Relaxed structures from a DFT study of GeCl4 adsorbed on Ru(0001), with a quarter layer of O in hcp hollows (2×2)

They can include metastable forms and reference structures, such as a clean host or a free molecule. Learned potentials proposed many of the starting structures, and made any amorphous part.

A slab (Cl4GeO4Ru64), relaxed in r2SCAN+rVV10 with the first 32 atoms held:
73
Lattice="10.788 0 0 -5.394 9.3427 0 0 0 28" pbc="T T F"
Ru 0 1.557 5
Ru 2.697 1.557 5
Ru 5.394 1.557 5
Ru 8.091 1.557 5
Ru -1.349 3.893 5
Ru 1.349 3.893 5
Ru 4.045 3.893 5
Ru 6.743 3.893 5
Ru -2.697 6.229 5
Ru 0 6.229 5
Ru 2.697 6.229 5
Ru 5.394 6.229 5
Ru -4.045 8.564 5
Ru -1.349 8.564 5
Ru 1.349 8.564 5
Ru 4.045 8.564 5
Ru 1.349 0.779 7.126
Ru 4.045 0.779 7.126
Ru 6.743 0.779 7.126
Ru 9.44 0.779 7.126
Ru 0 3.114 7.126
Ru 2.697 3.114 7.126
Ru 5.394 3.114 7.126
Ru 8.091 3.114 7.126
Ru -1.349 5.45 7.126
Ru 1.349 5.45 7.126
Ru 4.045 5.45 7.126
Ru 6.743 5.45 7.126
Ru -2.697 7.786 7.126
Ru 0 7.786 7.126
Ru 2.697 7.786 7.126
Ru 5.394 7.786 7.126
Ru 0.006 1.566 9.218
Ru 5.4 1.551 9.211
Ru -2.693 6.221 9.222
Ru 2.7 6.221 9.222
Ru 4.034 8.567 9.25
Ru 2.707 1.536 9.258
Ru 8.085 1.537 9.256
Ru -1.342 3.911 9.269
Ru 1.347 3.91 9.258
Ru 4.066 3.894 9.272
Ru 6.729 3.894 9.28
Ru 0.002 6.203 9.272
Ru 5.398 6.209 9.277
Ru -4.026 8.569 9.262
Ru -1.365 8.574 9.28
Ru 1.364 8.573 9.279
Ru 1.443 0.731 11.321
Ru 6.823 0.72 11.347
Ru 9.358 0.736 11.286
Ru 2.679 3.102 11.303
Ru 8.118 3.084 11.322
Ru 0.004 3.182 11.293
Ru 4.155 5.393 11.34
Ru 6.648 5.398 11.342
Ru -0.001 7.776 11.311
Ru 5.386 7.822 11.318
Ru -2.711 7.886 11.343
Ru 2.704 7.892 11.333
Ru 3.967 0.724 11.352
Ru 5.399 3.194 11.351
Ru -1.29 5.411 11.395
Ru 1.283 5.413 11.385
O 2.785 6.248 12.427
O 5.4 1.528 12.462
O -2.788 6.253 12.456
O 0.024 1.559 12.624
Cl 0.003 6.364 13.326
Cl 2.594 3.058 13.633
Cl 8.308 2.721 13.759
Cl 5.141 8.167 13.758
Ge -0.442 1.298 14.369

A slab (Cl4GeO4Ru64), relaxed in r2SCAN+rVV10 with the first 32 atoms held:
73
Lattice="10.788 0 0 -5.394 9.3427 0 0 0 28" pbc="T T F"
Ru 0 1.557 5
Ru 2.697 1.557 5
Ru 5.394 1.557 5
Ru 8.091 1.557 5
Ru -1.349 3.893 5
Ru 1.349 3.893 5
Ru 4.045 3.893 5
Ru 6.743 3.893 5
Ru -2.697 6.229 5
Ru 0 6.229 5
Ru 2.697 6.229 5
Ru 5.394 6.229 5
Ru -4.045 8.564 5
Ru -1.349 8.564 5
Ru 1.349 8.564 5
Ru 4.045 8.564 5
Ru 1.349 0.779 7.126
Ru 4.045 0.779 7.126
Ru 6.743 0.779 7.126
Ru 9.44 0.779 7.126
Ru 0 3.114 7.126
Ru 2.697 3.114 7.126
Ru 5.394 3.114 7.126
Ru 8.091 3.114 7.126
Ru -1.349 5.45 7.126
Ru 1.349 5.45 7.126
Ru 4.045 5.45 7.126
Ru 6.743 5.45 7.126
Ru -2.697 7.786 7.126
Ru 0 7.786 7.126
Ru 2.697 7.786 7.126
Ru 5.394 7.786 7.126
Ru 0.007 1.552 9.214
Ru 5.401 1.553 9.214
Ru -2.69 6.225 9.215
Ru 2.704 6.226 9.214
Ru 2.702 1.528 9.273
Ru 8.098 1.527 9.274
Ru -1.321 3.904 9.27
Ru 1.324 3.908 9.268
Ru 4.073 3.903 9.273
Ru 6.717 3.906 9.268
Ru 0.004 6.199 9.27
Ru 5.398 6.2 9.274
Ru -4.018 8.575 9.275
Ru -1.372 8.58 9.268
Ru 1.378 8.574 9.274
Ru 4.023 8.578 9.274
Ru 2.696 3.115 11.266
Ru 8.091 3.115 11.266
Ru 0 7.786 11.266
Ru 5.403 7.78 11.313
Ru 1.442 0.742 11.357
Ru 3.972 0.737 11.362
Ru 6.826 0.731 11.364
Ru 9.36 0.746 11.359
Ru -0.001 3.205 11.361
Ru 5.394 3.199 11.361
Ru -1.264 5.402 11.361
Ru 1.269 5.406 11.361
Ru 4.124 5.388 11.357
Ru 6.669 5.393 11.351
Ru -2.684 7.879 11.351
Ru 2.686 7.872 11.359
O 0.011 1.559 12.488
O 5.402 1.553 12.5
O -2.7 6.231 12.485
O 2.701 6.219 12.488
Cl 5.167 7.919 13.814
Cl 6.71 4.974 15.039
Cl -2.3 8.043 15.046
Ge 6.616 7.077 15.238
Cl 5.791 7.55 17.133

A slab (Cl4GeO4Ru64), relaxed in r2SCAN+rVV10 with the first 32 atoms held:
73
Lattice="10.788 0 0 -5.394 9.3427 0 0 0 28" pbc="T T F"
Ru 0 1.557 5
Ru 2.697 1.557 5
Ru 5.394 1.557 5
Ru 8.091 1.557 5
Ru -1.349 3.893 5
Ru 1.349 3.893 5
Ru 4.045 3.893 5
Ru 6.743 3.893 5
Ru -2.697 6.229 5
Ru 0 6.229 5
Ru 2.697 6.229 5
Ru 5.394 6.229 5
Ru -4.045 8.564 5
Ru -1.349 8.564 5
Ru 1.349 8.564 5
Ru 4.045 8.564 5
Ru 1.349 0.779 7.126
Ru 4.045 0.779 7.126
Ru 6.743 0.779 7.126
Ru 9.44 0.779 7.126
Ru 0 3.114 7.126
Ru 2.697 3.114 7.126
Ru 5.394 3.114 7.126
Ru 8.091 3.114 7.126
Ru -1.349 5.45 7.126
Ru 1.349 5.45 7.126
Ru 4.045 5.45 7.126
Ru 6.743 5.45 7.126
Ru -2.697 7.786 7.126
Ru 0 7.786 7.126
Ru 2.697 7.786 7.126
Ru 5.394 7.786 7.126
Ru 0.009 1.556 9.221
Ru 5.387 1.551 9.218
Ru -2.688 6.23 9.221
Ru 2.704 6.229 9.21
Ru 2.687 1.544 9.259
Ru 8.099 1.542 9.251
Ru -1.332 3.904 9.276
Ru 1.34 3.908 9.271
Ru 4.062 3.907 9.259
Ru 6.732 3.902 9.26
Ru 0.008 6.213 9.282
Ru 5.396 6.207 9.283
Ru -4.02 8.572 9.272
Ru -1.366 8.555 9.267
Ru 1.373 8.562 9.256
Ru 4.031 8.57 9.275
Ru 3.985 0.744 11.292
Ru 6.828 0.724 11.29
Ru 9.347 0.732 11.332
Ru 2.718 3.104 11.303
Ru 8.065 3.087 11.318
Ru -0.004 3.229 11.336
Ru 5.389 3.215 11.316
Ru -1.248 5.39 11.346
Ru 6.661 5.386 11.344
Ru 0.014 7.824 11.323
Ru 5.404 7.788 11.311
Ru 2.71 7.88 11.344
Ru 1.418 0.741 11.384
Ru 1.277 5.413 11.351
Ru 4.136 5.407 11.355
Ru -2.695 7.852 11.396
O -0.059 1.617 12.431
O -2.667 6.133 12.451
O 2.721 6.244 12.463
O 5.388 1.567 12.616
Cl -4.159 8.488 13.327
Cl 2.821 3.043 13.635
Cl 7.88 2.713 13.76
Cl 0.22 8.167 13.759
Ge 5.828 1.305 14.367

A slab (Cl4GeO4Ru64), relaxed in rev-vdW-DF2 with the first 32 atoms held:
73
Lattice="10.8452 0 0 -5.4226 9.3922 0 0 0 28.1484" pbc="T T F"
Ru 0 1.565 5.027
Ru 2.711 1.565 5.027
Ru 5.423 1.565 5.027
Ru 8.134 1.565 5.027
Ru -1.356 3.914 5.027
Ru 1.356 3.914 5.027
Ru 4.066 3.914 5.027
Ru 6.779 3.914 5.027
Ru -2.711 6.262 5.027
Ru 0 6.262 5.027
Ru 2.711 6.262 5.027
Ru 5.423 6.262 5.027
Ru -4.066 8.609 5.027
Ru -1.356 8.609 5.027
Ru 1.356 8.609 5.027
Ru 4.066 8.609 5.027
Ru 1.356 0.783 7.164
Ru 4.066 0.783 7.164
Ru 6.779 0.783 7.164
Ru 9.49 0.783 7.164
Ru 0 3.131 7.164
Ru 2.711 3.131 7.164
Ru 5.423 3.131 7.164
Ru 8.134 3.131 7.164
Ru -1.356 5.479 7.164
Ru 1.356 5.479 7.164
Ru 4.066 5.479 7.164
Ru 6.779 5.479 7.164
Ru -2.711 7.827 7.164
Ru 0 7.827 7.164
Ru 2.711 7.827 7.164
Ru 5.423 7.827 7.164
Ru 2.716 1.539 9.32
Ru 8.14 1.537 9.321
Ru 0.006 1.561 9.265
Ru 5.43 1.561 9.265
Ru -1.331 3.924 9.316
Ru 1.333 3.927 9.314
Ru 4.093 3.923 9.32
Ru 6.755 3.926 9.316
Ru 0.003 6.235 9.316
Ru 5.426 6.235 9.322
Ru -2.705 6.258 9.266
Ru 2.718 6.259 9.265
Ru -4.042 8.62 9.322
Ru -1.378 8.624 9.316
Ru 1.383 8.618 9.321
Ru 4.045 8.622 9.322
Ru 2.71 3.132 11.328
Ru 8.134 3.131 11.328
Ru 0 7.827 11.328
Ru 1.448 0.748 11.416
Ru 3.995 0.743 11.421
Ru 6.859 0.736 11.422
Ru 9.41 0.752 11.42
Ru -0.001 3.221 11.419
Ru 5.422 3.213 11.421
Ru -1.273 5.431 11.419
Ru 1.277 5.435 11.419
Ru 4.144 5.417 11.416
Ru 6.706 5.424 11.411
Ru 5.431 7.822 11.377
Ru -2.699 7.917 11.411
Ru 2.698 7.911 11.42
O -2.71 6.261 12.549
O 0.012 1.572 12.552
O 5.43 1.561 12.565
O 2.712 6.248 12.552
Cl 5.135 7.993 13.833
Cl 6.701 5.012 15.171
Cl -2.347 8.119 15.177
Ge 6.587 7.151 15.354
Cl 5.71 7.654 17.251

A slab (Cl4GeO4Ru64), relaxed in vdW-DF2 with the first 32 atoms held:
73
Lattice="11.1785 0 0 -5.5893 9.6809 0 0 0 29.0136" pbc="T T F"
Ru 0 1.613 5.181
Ru 2.795 1.613 5.181
Ru 5.589 1.613 5.181
Ru 8.384 1.613 5.181
Ru -1.398 4.034 5.181
Ru 1.398 4.034 5.181
Ru 4.191 4.034 5.181
Ru 6.987 4.034 5.181
Ru -2.795 6.455 5.181
Ru 0 6.455 5.181
Ru 2.795 6.455 5.181
Ru 5.589 6.455 5.181
Ru -4.191 8.874 5.181
Ru -1.398 8.874 5.181
Ru 1.398 8.874 5.181
Ru 4.191 8.874 5.181
Ru 1.398 0.807 7.384
Ru 4.191 0.807 7.384
Ru 6.987 0.807 7.384
Ru 9.782 0.807 7.384
Ru 0 3.227 7.384
Ru 2.795 3.227 7.384
Ru 5.589 3.227 7.384
Ru 8.384 3.227 7.384
Ru -1.398 5.647 7.384
Ru 1.398 5.647 7.384
Ru 4.191 5.647 7.384
Ru 6.987 5.647 7.384
Ru -2.795 8.068 7.384
Ru 0 8.068 7.384
Ru 2.795 8.068 7.384
Ru 5.589 8.068 7.384
Ru 0.005 1.61 9.542
Ru 5.596 1.609 9.541
Ru -2.79 6.451 9.542
Ru 2.801 6.452 9.542
Ru 2.8 1.582 9.61
Ru 8.391 1.58 9.612
Ru -1.368 4.047 9.606
Ru 4.221 4.045 9.61
Ru 6.958 4.049 9.604
Ru 1.369 4.05 9.602
Ru 0.003 6.422 9.606
Ru 5.592 6.426 9.614
Ru -4.166 8.886 9.614
Ru -1.425 8.891 9.604
Ru 1.43 8.885 9.612
Ru 4.169 8.887 9.616
Ru 2.793 3.228 11.669
Ru 8.383 3.228 11.67
Ru -0.001 8.068 11.67
Ru 5.597 8.063 11.729
Ru 1.505 0.766 11.77
Ru 4.108 0.76 11.775
Ru 7.08 0.753 11.776
Ru 9.686 0.769 11.777
Ru -0.002 3.335 11.772
Ru 5.588 3.323 11.774
Ru -1.3 5.591 11.773
Ru 1.303 5.595 11.772
Ru 4.281 5.574 11.769
Ru 6.899 5.58 11.763
Ru -2.781 8.177 11.763
Ru 2.78 8.169 11.776
O 0.013 1.625 12.887
O 5.598 1.609 12.905
O 2.792 6.437 12.886
O -2.795 6.455 12.876
Cl 5.336 8.213 14.265
Cl 7.017 5.074 15.601
Cl -2.292 8.284 15.629
Ge 6.899 7.291 15.851
Cl 6.065 7.76 17.848

A slab (Cl4GeO4Ru64), relaxed in rev-vdW-DF2 with the first 32 atoms held:
73
Lattice="10.8452 0 0 -5.4226 9.3922 0 0 0 28.1484" pbc="T T F"
Ru 0 1.565 5.027
Ru 2.711 1.565 5.027
Ru 5.423 1.565 5.027
Ru 8.134 1.565 5.027
Ru -1.356 3.914 5.027
Ru 1.356 3.914 5.027
Ru 4.066 3.914 5.027
Ru 6.779 3.914 5.027
Ru -2.711 6.262 5.027
Ru 0 6.262 5.027
Ru 2.711 6.262 5.027
Ru 5.423 6.262 5.027
Ru -4.066 8.609 5.027
Ru -1.356 8.609 5.027
Ru 1.356 8.609 5.027
Ru 4.066 8.609 5.027
Ru 1.356 0.783 7.164
Ru 4.066 0.783 7.164
Ru 6.779 0.783 7.164
Ru 9.49 0.783 7.164
Ru 0 3.131 7.164
Ru 2.711 3.131 7.164
Ru 5.423 3.131 7.164
Ru 8.134 3.131 7.164
Ru -1.356 5.479 7.164
Ru 1.356 5.479 7.164
Ru 4.066 5.479 7.164
Ru 6.779 5.479 7.164
Ru -2.711 7.827 7.164
Ru 0 7.827 7.164
Ru 2.711 7.827 7.164
Ru 5.423 7.827 7.164
Ru 8.138 1.542 9.295
Ru 0.006 1.557 9.272
Ru 2.739 1.566 9.298
Ru 5.419 1.575 9.281
Ru -1.341 3.923 9.277
Ru 1.349 3.925 9.293
Ru 4.063 3.927 9.329
Ru 6.766 3.926 9.326
Ru 0.011 6.24 9.313
Ru 5.415 6.244 9.319
Ru -2.715 6.261 9.284
Ru 2.711 6.263 9.273
Ru -4.056 8.581 9.293
Ru -1.376 8.628 9.303
Ru 1.382 8.621 9.322
Ru 4.049 8.621 9.313
Ru 1.393 0.742 11.318
Ru 8.156 3.121 11.315
Ru 4.028 0.765 11.443
Ru 6.866 0.751 11.403
Ru 9.474 0.821 11.403
Ru 2.657 3.117 11.386
Ru -0.055 3.158 11.351
Ru 5.418 3.22 11.393
Ru -1.262 5.421 11.375
Ru 1.246 5.437 11.391
Ru -0.006 7.839 11.356
Ru 5.416 7.847 11.368
Ru -2.701 7.888 11.422
Ru 2.692 7.946 11.408
Ru 6.691 5.431 11.457
Ru 4.11 5.451 11.46
O 5.502 1.643 12.541
O -2.643 6.17 12.509
O 2.59 6.303 12.529
O -0.878 2.193 13.049
Cl 5.408 6.466 13.383
Cl -1.272 8.583 13.361
Ge 0.703 1.321 13.565
Cl 2.347 3.167 13.831
Cl 0.38 0.696 15.618

A slab (Cl4GeO4Ru64), relaxed in vdW-DF2 with the first 32 atoms held:
73
Lattice="11.1785 0 0 -5.5893 9.6809 0 0 0 29.0136" pbc="T T F"
Ru 0 1.613 5.181
Ru 2.795 1.613 5.181
Ru 5.589 1.613 5.181
Ru 8.384 1.613 5.181
Ru -1.398 4.034 5.181
Ru 1.398 4.034 5.181
Ru 4.191 4.034 5.181
Ru 6.987 4.034 5.181
Ru -2.795 6.455 5.181
Ru 0 6.455 5.181
Ru 2.795 6.455 5.181
Ru 5.589 6.455 5.181
Ru -4.191 8.874 5.181
Ru -1.398 8.874 5.181
Ru 1.398 8.874 5.181
Ru 4.191 8.874 5.181
Ru 1.398 0.807 7.384
Ru 4.191 0.807 7.384
Ru 6.987 0.807 7.384
Ru 9.782 0.807 7.384
Ru 0 3.227 7.384
Ru 2.795 3.227 7.384
Ru 5.589 3.227 7.384
Ru 8.384 3.227 7.384
Ru -1.398 5.647 7.384
Ru 1.398 5.647 7.384
Ru 4.191 5.647 7.384
Ru 6.987 5.647 7.384
Ru -2.795 8.068 7.384
Ru 0 8.068 7.384
Ru 2.795 8.068 7.384
Ru 5.589 8.068 7.384
Ru 2.795 6.455 9.549
Ru 0.009 1.604 9.563
Ru 2.82 1.614 9.589
Ru 5.582 1.625 9.559
Ru 8.39 1.587 9.578
Ru -1.382 4.045 9.561
Ru 1.384 4.045 9.584
Ru 4.184 4.048 9.623
Ru 6.967 4.052 9.613
Ru 0.014 6.429 9.604
Ru 5.58 6.437 9.61
Ru -2.802 6.456 9.56
Ru -4.183 8.848 9.581
Ru -1.418 8.893 9.59
Ru 1.43 8.884 9.613
Ru 4.172 8.894 9.599
Ru 8.395 3.222 11.646
Ru 1.462 0.743 11.677
Ru 2.734 3.207 11.734
Ru -0.062 3.28 11.717
Ru 5.583 3.342 11.744
Ru -1.292 5.573 11.726
Ru 1.266 5.585 11.75
Ru -0.003 8.078 11.697
Ru 5.583 8.094 11.71
Ru 4.141 0.778 11.785
Ru 7.097 0.774 11.753
Ru 9.74 0.837 11.77
Ru 4.248 5.612 11.804
Ru 6.881 5.589 11.802
Ru -2.783 8.14 11.762
Ru 2.786 8.217 11.766
O -2.73 6.363 12.828
O 2.67 6.501 12.846
O 5.671 1.689 12.859
O -0.791 2.192 13.42
Cl -1.246 8.813 13.826
Cl 5.57 6.829 13.867
Ge 0.775 1.295 14.064
Cl 2.485 3.253 14.261
Cl 0.316 0.792 16.176

A slab (O4Ru64), relaxed in r2SCAN+rVV10 with the first 32 atoms held:
68
Lattice="10.788 0 0 -5.394 9.3427 0 0 0 24" pbc="T T F"
Ru 0 1.557 5
Ru 2.697 1.557 5
Ru 5.394 1.557 5
Ru 8.091 1.557 5
Ru -1.349 3.893 5
Ru 1.349 3.893 5
Ru 4.045 3.893 5
Ru 6.743 3.893 5
Ru -2.697 6.229 5
Ru 0 6.229 5
Ru 2.697 6.229 5
Ru 5.394 6.229 5
Ru -4.045 8.564 5
Ru -1.349 8.564 5
Ru 1.349 8.564 5
Ru 4.045 8.564 5
Ru 1.349 0.779 7.126
Ru 4.045 0.779 7.126
Ru 6.743 0.779 7.126
Ru 9.44 0.779 7.126
Ru 0 3.114 7.126
Ru 2.697 3.114 7.126
Ru 5.394 3.114 7.126
Ru 8.091 3.114 7.126
Ru -1.349 5.45 7.126
Ru 1.349 5.45 7.126
Ru 4.045 5.45 7.126
Ru 6.743 5.45 7.126
Ru -2.697 7.786 7.126
Ru 0 7.786 7.126
Ru 2.697 7.786 7.126
Ru 5.394 7.786 7.126
Ru 0.005 1.554 9.249
Ru 5.403 1.555 9.215
Ru 1.347 3.91 9.241
Ru -2.69 6.222 9.215
Ru 2.695 6.23 9.215
Ru 4.03 8.558 9.241
Ru 2.704 1.543 9.258
Ru 8.091 1.536 9.25
Ru -1.33 3.903 9.25
Ru 4.068 3.894 9.277
Ru 6.724 3.904 9.259
Ru 0.013 6.195 9.277
Ru 5.404 6.209 9.277
Ru -4.03 8.566 9.258
Ru -1.369 8.576 9.266
Ru 1.384 8.569 9.277
Ru 1.403 0.747 11.298
Ru 2.648 3.087 11.271
Ru 8.166 3.071 11.311
Ru 0.003 7.784 11.271
Ru 5.393 7.843 11.271
Ru 3.959 0.739 11.355
Ru 6.779 0.723 11.358
Ru 9.412 0.798 11.38
Ru -0.031 3.129 11.379
Ru 5.395 3.2 11.364
Ru -1.282 5.447 11.358
Ru 1.249 5.394 11.362
Ru 4.125 5.404 11.359
Ru 6.669 5.407 11.364
Ru -2.705 7.881 11.355
Ru 2.696 7.9 11.362
O 5.374 1.555 12.492
O -2.705 6.247 12.491
O 2.697 6.228 12.458
O -1.343 2.333 12.703
